Relaxed crystal structures

Ti2AlO (P63/mmc), relaxed in r2SCAN+rVV10:
{"group": "P6_3/mmc", "cell": {"a": 2.886, "c": 14.104}, "sites": [["Ti", "4f", "1/3", "2/3", 0.0937], ["Al", "2d", "1/3", "2/3", 0.75], ["O", "2a", 0, 0, 0]]}

Ti2ZnO (P63/mmc), relaxed in r2SCAN+rVV10:
{"group": "P6_3/mmc", "cell": {"a": 2.973, "c": 13.313}, "sites": [["Ti", "4f", "1/3", "2/3", 0.0889], ["Zn", "2d", "1/3", "2/3", 0.75], ["O", "2a", 0, 0, 0]]}

Ti2NbO (Cmmm), relaxed in r2SCAN+rVV10:
{"group": "Cmmm", "cell": {"a": 4.587, "b": 8.292, "c": 2.863}, "sites": [["Nb", "2a", 0, 0, 0], ["Ti", "4j", 0, 0.3246, 0.5], ["O", "2b", 0.5, 0, 0]]}

ZrNb2O (P4/nmm), relaxed in r2SCAN:
{"group": "P4/nmm", "origin": 2, "cell": {"a": 3.252, "c": 11.509}, "sites": [["Zr", "2c", 0.25, 0.25, 0.8794], ["Nb", "2c", 0.25, 0.25, 0.2868], ["Nb", "2c", 0.25, 0.25, 0.573], ["O", "2c", 0.25, 0.25, 0.0824]]}

ScNb2O (P4/nmm), relaxed in r2SCAN:
{"group": "P4/nmm", "origin": 2, "cell": {"a": 3.196, "c": 11.589}, "sites": [["Sc", "2c", 0.25, 0.25, 0.8932], ["Nb", "2c", 0.25, 0.25, 0.2831], ["Nb", "2c", 0.25, 0.25, 0.5704], ["O", "2c", 0.25, 0.25, 0.083]]}

TiW2O (P4/nmm), relaxed in r2SCAN+rVV10:
{"group": "P4/nmm", "origin": 2, "cell": {"a": 3.079, "c": 10.844}, "sites": [["Ti", "2c", 0.25, 0.25, 0.8816], ["W", "2c", 0.25, 0.25, 0.2813], ["W", "2c", 0.25, 0.25, 0.5768], ["O", "2c", 0.25, 0.25, 0.082]]}

BaPb2O (P4/nmm), relaxed in r2SCAN+rVV10:
{"group": "P4/nmm", "origin": 2, "cell": {"a": 3.952, "c": 13.213}, "sites": [["Ba", "2c", 0.25, 0.25, 0.8959], ["Pb", "2c", 0.25, 0.25, 0.2907], ["Pb", "2c", 0.25, 0.25, 0.5706], ["O", "2c", 0.25, 0.25, 0.0902]]}

TiNb2O (P21/m), relaxed in r2SCAN+rVV10:
{"group": "P2_1/m", "cell": {"a": 2.878, "b": 4.921, "c": 7.999, "beta": 90.74}, "sites": [["Ti", "2e", 0.4991, 0.25, 0.9066], ["Nb", "2e", 0.0118, 0.25, 0.2504], ["Nb", "2e", 0.3377, 0.25, 0.577], ["O", "2a", 0, 0, 0]]}

Ti2NbO (P21), relaxed in r2SCAN+rVV10:
{"group": "P2_1", "cell": {"a": 2.881, "b": 4.706, "c": 16.007, "beta": 94.55}, "sites": [["Ti", "2a", 0.7638, 0.5, 0.0297], ["Ti", "2a", 0.8078, -0.0305, 0.1344], ["Ti", "2a", 0.3368, 0.473, 0.1955], ["Ti", "2a", 0.371, 0.0037, 0.2946], ["Nb", "2a", 0.9243, 0.4949, 0.3702], ["Nb", "2a", 0.6352, -0.0033, 0.4607], ["O", "2a", 0.2861, 0.2368, 0.0829], ["O", "2a", 0.8546, 0.7332, 0.2499]]}

SrPb2O (I4/mmm), relaxed in r2SCAN+rVV10:
{"group": "I4/mmm", "cell": {"a": 3.583, "c": 74.781}, "sites": [["Sr", "2a", 0, 0, 0], ["Sr", "4e", 0, 0, 0.4654], ["Sr", "4e", 0, 0, 0.0694], ["O", "2b", 0, 0, 0.5], ["O", "4e", 0, 0, 0.0349], ["O", "4e", 0, 0, 0.432], ["Pb", "4e", 0, 0, 0.3936], ["Pb", "4e", 0, 0, 0.1381], ["Pb", "4e", 0, 0, 0.33], ["Pb", "4e", 0, 0, 0.202], ["Pb", "4e", 0, 0, 0.2658]]}

TiNb2O (C2), relaxed in r2SCAN+rVV10:
{"group": "C2", "cell": {"a": 41.238, "b": 4.87, "c": 2.829, "beta": 89.01}, "sites": [["Ti", "2a", 0, 0, 0], ["Ti", "4c", 0.0348, 0.5071, 0.4915], ["Ti", "4c", 0.0708, 0.011, 0.483], ["O", "2a", 0, 0.4009, 0], ["O", "4c", 0.0423, 0.8095, -0.0079], ["O", "4c", 0.0623, 0.3073, -0.0188], ["Nb", "4c", 0.107, 0.507, -0.0469], ["Nb", "4c", 0.1388, 0.0051, 0.2854], ["Nb", "4c", 0.1708, 0.4969, 0.6117], ["Nb", "4c", 0.2024, -0.0023, -0.0323], ["Nb", "4c", 0.2341, 0.4984, 0.3255]]}

CdPb2O (I4/mmm), relaxed in r2SCAN+rVV10:
{"group": "I4/mmm", "cell": {"a": 3.347, "c": 77}, "sites": [["Cd", "2a", 0, 0, 0], ["Cd", "4e", 0, 0, 0.4699], ["Cd", "4e", 0, 0, 0.0604], ["O", "2b", 0, 0, 0.5], ["O", "4e", 0, 0, 0.0304], ["O", "4e", 0, 0, 0.4393], ["Pb", "4e", 0, 0, 0.4053], ["Pb", "4e", 0, 0, 0.1299], ["Pb", "4e", 0, 0, 0.3361], ["Pb", "4e", 0, 0, 0.1987], ["Pb", "4e", 0, 0, 0.2671]]}

La2ThO (P4/nmm), relaxed in r2SCAN+rVV10:
{"group": "P4/nmm", "origin": 2, "cell": {"a": 3.609, "c": 15.575}, "sites": [["La", "2c", 0.25, 0.25, 0.9125], ["La", "2c", 0.25, 0.25, 0.2588], ["Th", "2c", 0.25, 0.25, 0.5766], ["O", "2c", 0.25, 0.25, 0.0745]]}
